Relaxed point defects in CdAl2S4 (I-4)

Each is one defect in a periodic cell, named by the atoms that it adds and removes. Nearby atoms may have rearranged, and its site needn't be the most stable one. Unless it was free, the lattice is the bulk crystal's, which may come from another functional.

Be in place of one Al atom (Al15BeCd8S32, charge +1), loosely relaxed in r2SCAN+rVV10:
56
Lattice="-11.1195 0 0 0 -11.1195 0 -5.5597 -5.5597 10.1101" pbc="T T T"
Cd -5.554 -11.103 -0.001
Al -8.357 -2.796 0.017
Al -2.78 -2.785 0.019
S -9.7 -9.551 1.287
S -1.432 -7.146 1.299
S -7.047 -1.538 1.349
S -4.042 -9.59 1.394
S -7.089 -7.105 1.388
S -9.634 -4.052 1.412
S -4.081 -4.048 1.355
S -1.497 -1.526 1.405
Be -11.122 -8.348 2.012
Al -5.567 -8.347 2.494
Al -11.127 -2.788 2.527
Al -5.565 -2.793 2.487
S -9.882 -12.366 3.643
S -6.797 -9.878 3.62
S -4.346 -6.815 3.625
S -12.375 -4.324 3.648
S -4.315 -12.441 3.652
S -6.822 -4.253 3.661
S -11.831 -9.137 3.941
S -10.424 -7.559 3.941
Cd -8.339 -13.866 5.016
Al -5.559 -11.161 5.016
Al -5.579 -5.536 5.024
Cd -2.801 -2.821 5.018
Al -10.954 -11.076 5.117
Cd -8.191 -8.498 5.146
Al -11.302 -5.617 5.117
Cd -2.941 -8.188 5.15
S -12.453 -12.256 6.264
S -9.793 -4.445 6.257
S -6.841 -12.38 6.418
S -4.28 -9.887 6.374
S -6.848 -6.815 6.387
S -4.288 -4.317 6.42
S -9.751 -9.884 6.553
S -12.495 -6.809 6.561
Al -13.892 -11.084 7.555
Al -8.363 -5.616 7.558
Al -8.278 -11.168 7.664
Al -13.971 -5.525 7.669
S -12.644 -15.165 8.723
S -7.145 -15.223 8.675
S -15.115 -12.588 8.679
S -9.601 -12.638 8.728
S -12.665 -9.629 8.741
S -9.594 -7.065 8.748
S -7.068 -9.626 8.764
S -15.188 -7.072 8.763
Al -13.916 -13.895 10.08
Al -8.335 -13.92 10.085
Cd -16.649 -11.136 10.085
Cd -11.142 -11.146 10.104
Cd -5.608 -5.559 10.073

Be in place of one Al atom (Al15BeCd8S32, charge +3), relaxed in r2SCAN+rVV10:
56
Lattice="-11.1195 0 0 0 -11.1195 0 -5.5597 -5.5597 10.1101" pbc="T T T"
Cd -11.13 -11.089 0.023
Al -8.375 -8.346 0.063
Cd -5.673 -5.515 0.109
S -1.492 -1.558 1.327
S -9.695 -9.567 1.412
S -4.057 -9.632 1.376
S -7.101 -7.107 1.446
S -4.005 -4.084 1.376
S -9.517 -3.995 1.371
S -7.004 -1.56 1.367
Al -10.993 -2.662 2.374
Al -5.589 -8.367 2.517
S -12.271 -5.958 2.496
Al -5.511 -2.816 2.492
Be -10.841 -8.762 2.812
S -10.434 -6.71 3.23
S -4.28 -12.399 3.596
S -6.804 -9.925 3.622
S -12.321 -9.804 3.625
S -6.767 -4.303 3.625
S -9.854 -12.412 3.69
S -4.297 -6.931 3.657
S -12.262 -4.224 3.68
Al -5.538 -11.181 5.016
Al -11.165 -11.138 5.01
Cd -13.887 -8.416 5.038
Al -5.521 -5.59 4.977
Cd -8.266 -2.796 4.962
Cd -3.035 -13.756 5.232
Al -11.124 -5.626 5.215
Cd -7.951 -8.688 5.411
S -12.398 -12.434 6.405
S -6.849 -12.405 6.408
S -9.868 -9.894 6.416
S -4.259 -9.941 6.405
S -6.785 -6.799 6.411
S -9.752 -4.353 6.367
S -4.287 -4.376 6.423
S -12.442 -6.855 6.463
Al -8.384 -11.204 7.528
Al -13.883 -11.165 7.577
Al -13.911 -5.565 7.622
Al -8.306 -5.626 7.553
S -7.112 -15.171 8.677
S -9.739 -12.551 8.721
S -7.175 -9.668 8.664
S -12.643 -9.648 8.692
S -9.591 -7.056 8.706
S -12.686 -15.172 8.759
S -15.174 -12.625 8.759
S -15.166 -7.043 8.752
Al -8.801 -14.235 9.712
Cd -16.49 -10.83 9.881
Al -8.365 -8.358 10.075
Al -13.836 -8.304 10.057
Cd -11.172 -5.605 10.074

Be in place of one Al atom (Al15BeCd8S32, charge +2, atomic moments summing to 0.7 μB), loosely relaxed in r2SCAN+rVV10:
56
Lattice="-11.1195 0 0 0 -11.1195 0 -5.5597 -5.5597 10.1101" pbc="T T T"
Al -8.359 -8.331 0.022
Cd -0.049 -0.007 0.004
Cd -5.688 -5.476 0.082
S -4.049 -9.639 1.366
S -9.799 -9.486 1.368
S -7.082 -7.111 1.415
S -4.06 -4.039 1.366
S -9.584 -3.936 1.424
S -7.038 -1.528 1.373
S -1.525 -1.518 1.359
S -11.717 -6.827 2.132
Al -5.559 -8.349 2.508
Al -5.54 -2.78 2.507
Al -11.119 -2.701 2.506
Be -10.995 -8.676 2.8
S -10.118 -6.756 3.46
S -4.299 -12.402 3.643
S -6.791 -9.899 3.602
S -4.262 -6.896 3.628
S -6.784 -4.283 3.633
S -9.876 -12.369 3.688
S -12.327 -9.843 3.72
S -12.399 -4.173 3.69
Al -5.544 -11.162 5.033
Al -5.501 -5.56 4.967
Cd -8.312 -2.775 4.965
Cd -2.839 -13.833 5.097
Al -11.141 -11.134 5.091
Cd -13.876 -8.381 5.055
Al -11.229 -5.494 5.091
Cd -8.083 -8.623 5.267
S -6.822 -6.802 6.34
S -6.862 -12.389 6.406
S -4.29 -9.891 6.409
S -12.431 -6.797 6.437
S -9.79 -4.338 6.357
S -4.287 -4.317 6.402
S -12.41 -12.387 6.472
S -9.838 -9.871 6.475
Al -8.333 -5.622 7.498
Al -8.329 -11.157 7.573
Al -13.921 -11.125 7.571
Al -13.93 -5.544 7.578
S -7.125 -15.183 8.648
S -15.169 -12.624 8.734
S -9.702 -12.518 8.748
S -12.702 -9.609 8.719
S -9.562 -7.073 8.693
S -15.178 -7.016 8.737
S -12.684 -15.197 8.769
S -7.095 -9.704 8.775
Al -8.795 -14.236 9.704
Cd -16.514 -11.008 10.086
Al -8.339 -8.357 10.1
Al -13.907 -8.287 10.096
Cd -11.152 -5.643 10.059
